Relaxed point defects in MgHgZn2Se4 (I-42m)

Each is one defect in a periodic cell, named by the atoms that it adds and removes. Nearby atoms may have rearranged, and its site needn't be the most stable one. Unless it was free, the lattice is the bulk crystal's, which may come from another functional.

One interstitial Ni atom (Hg6Mg6NiSe24Zn12, charge +3, atomic moments summing to 2.5 μB), relaxed in HSE06:
49
Lattice="2.8943 -8.683 -5.9226 2.8943 8.683 -5.9226 8.683 -2.8943 5.9226" pbc="T T T"
Zn 5.955 -2.93 -8.865
Zn 8.677 -0.03 -8.899
Zn 5.762 2.932 -8.851
Se 4.272 -4.256 -7.567
Se 7.279 -1.458 -7.493
Se 4.324 1.493 -7.482
Mg 8.667 -2.876 -5.928
Hg 5.802 0.022 -5.868
Mg 2.938 2.909 -5.918
Mg 8.661 2.876 -5.942
Mg 2.9 -2.886 -5.844
Hg 5.92 -6.071 -5.708
Se 7.234 -4.276 -4.364
Se 10.079 -1.472 -4.372
Se 4.362 4.327 -4.368
Se 4.197 -7.342 -4.283
Se 13.044 -4.316 -4.265
Se 4.312 -1.48 -4.321
Se 7.296 1.501 -4.313
Ni 11.557 -5.802 -3.085
Zn 5.742 -2.912 -2.961
Zn 2.883 -0.049 -2.959
Zn 8.719 0.017 -2.999
Zn 5.814 2.921 -2.998
Zn 8.515 -5.748 -2.937
Zn 11.536 -2.725 -2.931
Se 7.233 -1.427 -1.656
Se 4.357 1.447 -1.651
Se 10.132 -10.18 -1.585
Se 7.162 -7.222 -1.597
Se 4.387 -4.386 -1.585
Se 10.197 -4.424 -1.646
Se 1.417 -1.416 -1.576
Se 10.225 1.372 -1.605
Se 7.16 4.441 -1.616
Hg 8.679 2.893 -0.251
Mg 5.765 -0.024 -0.161
Hg 8.691 -8.636 0.008
Hg 2.972 -2.844 -0.009
Hg 8.445 -2.705 0.214
Se 10.174 -7.198 1.596
Se 7.177 -4.448 1.608
Se 10.232 -1.413 1.577
Se 4.457 -1.337 1.581
Se 7.184 1.394 1.626
Zn 5.801 -2.902 2.926
Zn 8.729 -5.789 2.967
Zn 8.734 -0.159 2.998
Mg 8.683 -2.892 5.845

One interstitial Ni atom (Hg6Mg6NiSe24Zn12, charge +2, atomic moments summing to 1.8 μB), loosely relaxed in HSE06:
49
Lattice="2.8943 -8.683 -5.9226 2.8943 8.683 -5.9226 8.683 -2.8943 5.9226" pbc="T T T"
Zn 5.912 -2.939 -8.866
Zn 8.676 -0.03 -8.898
Zn 5.77 2.922 -8.858
Se 4.267 -4.286 -7.541
Se 7.274 -1.479 -7.511
Se 4.317 1.49 -7.499
Mg 8.674 -2.868 -5.941
Hg 5.807 0.013 -5.902
Mg 2.932 2.899 -5.934
Mg 8.645 2.874 -5.94
Mg 2.89 -2.897 -5.846
Hg 5.946 -6.01 -5.731
Se 10.072 -1.485 -4.364
Se 4.326 4.308 -4.376
Se 4.224 -7.319 -4.302
Se 13.073 -4.282 -4.341
Se 7.267 -4.246 -4.344
Se 4.315 -1.487 -4.335
Se 7.285 1.497 -4.315
Ni 11.64 -5.731 -3.091
Zn 5.74 -2.906 -2.95
Zn 2.9 -0.05 -2.964
Zn 8.71 0.011 -2.997
Zn 5.792 2.919 -3.004
Zn 8.528 -5.763 -2.921
Zn 11.532 -2.761 -2.928
Se 10.131 -10.194 -1.586
Se 7.148 -7.219 -1.587
Se 4.378 -4.387 -1.586
Se 10.187 -4.423 -1.622
Se 1.421 -1.418 -1.591
Se 7.214 -1.407 -1.639
Se 4.382 1.424 -1.639
Se 10.206 1.371 -1.607
Se 7.15 4.424 -1.622
Hg 8.632 2.86 -0.21
Mg 5.801 0.009 -0.085
Hg 8.683 -8.648 0.007
Hg 2.958 -2.85 0.014
Hg 8.476 -2.722 0.188
Se 10.169 -7.197 1.603
Se 7.167 -4.452 1.601
Se 10.236 -1.41 1.579
Se 4.447 -1.346 1.577
Se 7.208 1.423 1.657
Zn 5.787 -2.906 2.929
Zn 8.711 -5.79 2.974
Zn 8.713 -0.15 2.994
Mg 8.718 -2.874 5.843

One interstitial Ni atom (Hg6Mg6NiSe24Zn12, charge +1, atomic moments summing to 1 μB), loosely relaxed in HSE06:
49
Lattice="2.8943 -8.683 -5.9226 2.8943 8.683 -5.9226 8.683 -2.8943 5.9226" pbc="T T T"
Zn 8.662 0.023 -8.868
Zn 5.759 2.936 -8.868
Zn 5.909 -2.883 -8.829
Se 4.344 -4.312 -7.473
Se 7.303 -1.453 -7.457
Se 4.298 1.533 -7.474
Mg 2.902 -2.886 -5.927
Mg 8.685 -2.877 -5.887
Hg 5.771 0.028 -5.888
Mg 2.899 2.923 -5.883
Mg 8.655 2.915 -5.916
Hg 5.906 -5.977 -5.775
Se 4.221 -7.306 -4.313
Se 7.245 -4.264 -4.333
Se 13.082 -4.266 -4.26
Se 4.273 -1.472 -4.335
Se 10.098 -1.481 -4.329
Se 7.285 1.51 -4.315
Se 4.324 4.325 -4.332
Ni 11.852 -6.195 -3.476
Zn 5.742 -2.869 -2.961
Zn 2.86 -0.001 -2.973
Zn 8.676 -0.009 -2.985
Zn 5.794 2.912 -2.973
Zn 8.602 -5.728 -2.916
Zn 11.566 -2.819 -2.901
Se 10.133 -10.175 -1.557
Se 7.157 -7.17 -1.575
Se 4.375 -4.371 -1.591
Se 10.172 -4.375 -1.584
Se 1.4 -1.407 -1.593
Se 7.209 -1.424 -1.614
Se 4.384 1.402 -1.623
Se 10.211 1.37 -1.623
Se 7.158 4.441 -1.605
Hg 8.691 2.908 -0.216
Mg 5.776 -0.049 -0.081
Hg 8.657 -8.63 0.017
Hg 2.924 -2.863 0.002
Hg 8.654 -2.902 0.031
Mg 11.566 5.762 -0.037
Se 10.176 -7.168 1.579
Se 7.165 -4.384 1.605
Se 10.165 -1.397 1.583
Se 4.384 -1.35 1.591
Se 7.087 1.395 1.608
Zn 8.693 -5.773 2.939
Zn 5.783 -2.855 2.937
Zn 8.698 -0.098 3.021

One interstitial Ni atom (Hg6Mg6NiSe24Zn12), relaxed in HSE06:
49
Lattice="2.8943 -8.683 -5.9226 2.8943 8.683 -5.9226 8.683 -2.8943 5.9226" pbc="T T T"
Zn 8.694 -0.008 -8.87
Zn 5.781 2.889 -8.88
Zn 5.911 -2.934 -8.82
Se 4.32 -4.307 -7.502
Se 4.28 1.557 -7.454
Se 7.338 -1.493 -7.447
Hg 5.813 -5.85 -5.866
Mg 2.914 -2.891 -5.929
Mg 8.725 -2.938 -5.898
Hg 5.769 0.009 -5.949
Hg 11.588 -0.018 -5.924
Mg 8.667 2.898 -5.918
Mg 2.912 8.581 -5.912
Se 7.292 1.457 -4.356
Se 4.3 4.294 -4.38
Se 4.272 -7.323 -4.324
Se 7.313 -4.334 -4.318
Se 4.331 -1.514 -4.34
Se 10.135 -1.55 -4.335
Se 13.182 -4.271 -4.143
Ni 11.922 -6.17 -3.856
Zn 5.755 2.843 -3.058
Zn 5.817 -2.917 -2.968
Zn 2.93 -0.04 -2.966
Zn 8.729 -0.031 -3.013
Zn 8.688 -5.808 -2.892
Zn 11.612 -2.873 -2.881
Se 7.09 4.477 -1.788
Se 10.142 1.428 -1.672
Se 4.397 -4.392 -1.607
Se 10.176 -4.373 -1.554
Se 1.417 -1.439 -1.62
Se 7.225 -1.41 -1.62
Se 4.396 1.403 -1.604
Se 10.19 -10.251 -1.536
Se 7.176 -7.207 -1.549
Hg 8.501 3.063 -0.227
Mg 5.852 0.018 -0.051
Hg 2.931 -2.883 -0.008
Hg 8.682 -2.871 0.025
Mg 11.481 0.082 -0.013
Se 4.41 -1.346 1.542
Se 10.205 -7.206 1.558
Se 7.195 -4.388 1.574
Se 10.221 -1.426 1.601
Se 7.142 1.262 1.765
Zn 8.696 -5.822 2.916
Zn 5.824 -2.84 2.889
Zn 8.736 -0.109 3.024

One interstitial Ni atom (Hg6Mg6NiSe24Zn12, charge +4, atomic moments summing to 3.2 μB), relaxed in HSE06:
49
Lattice="2.8943 -8.683 -5.9226 2.8943 8.683 -5.9226 8.683 -2.8943 5.9226" pbc="T T T"
Zn 5.969 -2.953 -8.864
Zn 8.685 -0.032 -8.885
Zn 5.766 2.904 -8.841
Se 4.291 -4.272 -7.549
Se 7.287 -1.474 -7.503
Se 4.333 1.466 -7.483
Mg 8.673 -2.892 -5.909
Mg 2.947 2.891 -5.902
Mg 8.666 2.873 -5.883
Mg 2.913 -2.901 -5.82
Hg 5.819 0.004 -5.849
Hg 5.95 -6.068 -5.712
Se 10.091 -1.479 -4.372
Se 4.388 4.315 -4.377
Se 4.224 -7.335 -4.275
Se 7.235 -4.283 -4.348
Se 4.319 -1.493 -4.315
Se 7.298 1.477 -4.297
Se 13.038 -4.349 -4.249
Ni 11.57 -5.818 -3.039
Zn 5.752 -2.907 -2.956
Zn 2.912 -0.054 -2.954
Zn 8.723 -0.006 -2.977
Zn 5.818 2.904 -2.98
Zn 8.533 -5.753 -2.943
Zn 11.538 -2.742 -2.925
Zn 11.616 2.869 -2.936
Se 10.155 -10.198 -1.578
Se 7.166 -7.215 -1.588
Se 4.391 -4.4 -1.585
Se 10.206 -4.436 -1.628
Se 1.435 -1.438 -1.578
Se 7.242 -1.443 -1.641
Se 4.372 1.433 -1.636
Se 10.226 1.355 -1.597
Se 7.169 4.427 -1.616
Mg 5.78 -0.034 -0.155
Hg 8.688 2.888 -0.238
Hg 8.701 -8.656 0.019
Hg 2.993 -2.839 0.029
Mg 0.027 -0.013 -0.038
Hg 8.472 -2.704 0.213
Se 10.172 -7.218 1.604
Se 7.208 -4.444 1.623
Se 10.247 -1.433 1.59
Se 4.473 -1.344 1.593
Se 7.208 1.393 1.653
Zn 5.812 -2.918 2.946
Zn 8.752 -0.165 2.995
